Relaxed structures: PbHfO3/KTaO3 on Sr0.5Ca0.5ZrO3(001)

Each layer is strained to the substrate's lattice, and an alloy is one ordered cell. In a superlattice, the layers' middles were held while the interfaces relaxed.

Bulk KTaO3, strained in its (001) plane, started from a⁻a⁻c⁻ tilts (KTaO3), relaxed in r2SCAN:
{"group": "P4/mmm", "cell": {"a": 4.06, "c": 3.966}, "sites": [["K", "1d", 0.5, 0.5, 0.5], ["O", "1b", 0, 0, 0.5], ["O", "2f", 0, 0.5, 0], ["Ta", "1a", 0, 0, 0]]}

A superlattice of the two layers (13 Hf, 11 K, 72 O, 13 Pb and 11 Ta atoms), relaxed in r2SCAN:
120
Lattice="5.742 0 0 0 5.742 0 0 0 48.8163" pbc="T T T"
Ta 5.721 0.026 -0.001
K 2.872 0.05 1.989
O 2.822 2.845 2.028
K 5.735 2.916 1.99
O 0.056 5.728 1.963
Ta 0.005 0.124 3.978
O 1.417 1.415 3.989
O 4.329 1.413 3.956
Ta 2.867 3.002 3.963
O 1.446 4.296 3.989
O 4.295 4.294 3.956
O 5.734 5.729 5.95
K 2.874 0.035 5.961
O 2.878 2.852 5.96
K 5.74 2.904 5.961
Ta 0 0 7.932
O 1.435 1.436 7.931
O 4.306 1.435 7.933
Ta 2.871 2.871 7.932
O 1.436 4.307 7.931
O 4.307 4.306 7.933
O 0.001 0 9.915
K 2.871 0 9.915
K 0 2.871 9.915
O 2.87 2.871 9.915
Ta 0 0 11.898
O 1.435 1.436 11.899
O 4.306 1.435 11.897
Ta 2.871 2.871 11.898
O 1.436 4.307 11.899
O 4.307 4.306 11.897
K 2.871 0 13.881
O 5.741 0 13.881
K 0 2.871 13.881
O 2.872 2.871 13.881
Ta 0.121 0.002 15.859
O 1.411 1.42 15.858
O 4.284 1.451 15.869
Ta 2.99 2.873 15.862
O 1.412 4.322 15.855
O 4.283 4.291 15.867
K 2.933 0.005 17.828
K 0.064 2.874 17.833
O 2.817 2.874 17.836
O 5.725 5.736 17.843
Ta 0.122 0.008 19.822
O 1.422 1.415 19.848
O 4.289 1.452 19.778
Ta 2.997 2.883 19.821
O 4.277 4.304 19.797
O 1.419 4.324 19.855
O 5.578 0 21.771
O 2.922 2.825 21.776
K 0.05 2.898 21.825
Pb 3.008 0.066 21.939
O 1.724 4.581 23.693
Hf 0.04 0.006 23.892
O 4.063 1.178 23.934
O 1.227 1.651 23.88
Hf 2.863 2.869 23.893
O 4.537 4.085 24.049
Pb 0.008 2.945 25.945
Pb 2.816 5.607 25.949
O 2.613 3.038 25.969
O 0.282 5.598 25.968
O 4.071 1.201 27.825
O 4.561 4.06 27.869
Hf 5.729 0.021 28.052
Hf 2.882 2.866 28.056
O 1.205 1.674 28.229
O 1.683 4.555 28.276
Pb 2.861 0.05 30.116
O 3.196 2.859 30.126
Pb 5.734 2.978 30.107
O 5.423 5.686 30.123
O 1.204 1.666 31.957
O 1.667 4.537 31.957
Hf 0 0 32.199
Hf 2.871 2.871 32.199
O 4.075 1.205 32.441
O 4.538 4.076 32.441
O 0.337 0.041 34.276
Pb 5.741 2.789 34.276
O 2.534 2.912 34.276
Pb 2.872 5.66 34.276
O 4.075 1.205 36.111
O 4.538 4.076 36.111
Hf 0 0 36.353
Hf 2.871 2.871 36.353
O 1.204 1.666 36.596
O 1.667 4.537 36.596
Pb 2.87 0.082 38.431
O 3.208 2.83 38.431
Pb 0.001 2.953 38.431
O 5.405 5.701 38.431
O 1.201 1.668 40.284
O 1.668 4.539 40.279
Hf 2.879 2.873 40.5
Hf 5.734 5.74 40.503
O 4.07 1.201 40.736
O 4.543 4.071 40.734
O 0.305 0.043 42.591
Pb 0.025 2.776 42.589
O 2.562 2.903 42.581
Pb 2.849 5.67 42.589
O 4.031 1.151 44.49
O 4.59 4.021 44.519
Hf 2.857 2.871 44.656
Hf 0.011 5.738 44.669
O 1.159 1.705 44.841
O 1.716 4.58 44.846
O 3.111 2.782 46.715
Pb 2.893 0.109 46.756
Pb 5.668 2.953 46.751
O 5.544 5.716 46.758
O 1.421 1.379 48.627
O 1.385 4.333 48.626
O 4.364 1.423 48.808
Hf 2.863 2.903 48.799
O 4.327 4.357 48.79
